Relaxed point defects in Hg2TeS (R3m)

Each is one defect in a periodic cell, named by the atoms that it adds and removes. Nearby atoms may have rearranged, and its site needn't be the most stable one. Unless it was free, the lattice is the bulk crystal's, which may come from another functional.

One Hg vacancy (Hg23S12Te12), relaxed in r2SCAN+rVV10:
47
Lattice="-10.9737 1.2671 7.2025 2.1947 1.2671 -14.405 -4.3895 -10.137 7.2025" pbc="T T T"
Hg 0.123 0.071 -11.232
Te 0.095 0.055 -8.357
Te -2.205 -3.731 -8.309
Te -4.333 -0.045 -8.309
Hg -2.039 -1.177 -7.08
S -4.38 -5.088 -4.712
S -6.596 -1.249 -4.712
S -2.195 -1.267 -4.593
Hg -2.208 -6.527 -3.991
Hg -6.532 -6.355 -3.996
Hg -8.77 -2.479 -3.996
Hg -4.403 -2.542 -4.035
Hg -6.757 1.351 -3.991
Te -4.395 -2.537 -1.159
Te -6.663 -6.343 -1.129
Te -2.212 -6.244 -1.145
Te -8.825 -2.599 -1.129
Te -6.514 1.206 -1.145
Te -11.37 -6.565 -0.982
Hg -8.943 -7.574 -0.058
Hg -11.03 -3.958 -0.058
Hg -2.034 -3.644 -0.058
Hg -4.173 0.061 -0.058
Hg -4.413 -7.532 0.065
Hg -6.568 -3.792 0.057
Hg -8.73 -0.055 0.065
S -13.177 -7.608 2.247
S -8.816 -7.606 2.526
S -10.994 -3.832 2.526
S -2.195 -3.78 2.503
S -4.371 -0.011 2.503
S -4.399 -7.617 2.574
S -6.575 -3.796 2.575
S -8.796 -0.001 2.574
Hg -8.779 -5.069 3.242
Hg -4.35 -5.125 3.251
Hg -6.613 -1.204 3.251
Hg -6.727 -8.809 3.461
Hg -10.992 -1.422 3.461
Te -8.839 -5.103 6.102
Te -6.175 -9.046 6.182
Te -10.922 -0.825 6.182
Hg -6.596 -6.444 7.107
Hg -8.879 -2.49 7.107
Hg -11.098 -6.407 7.234
S -10.988 -6.344 9.771
Hg -13.104 -7.566 10.681
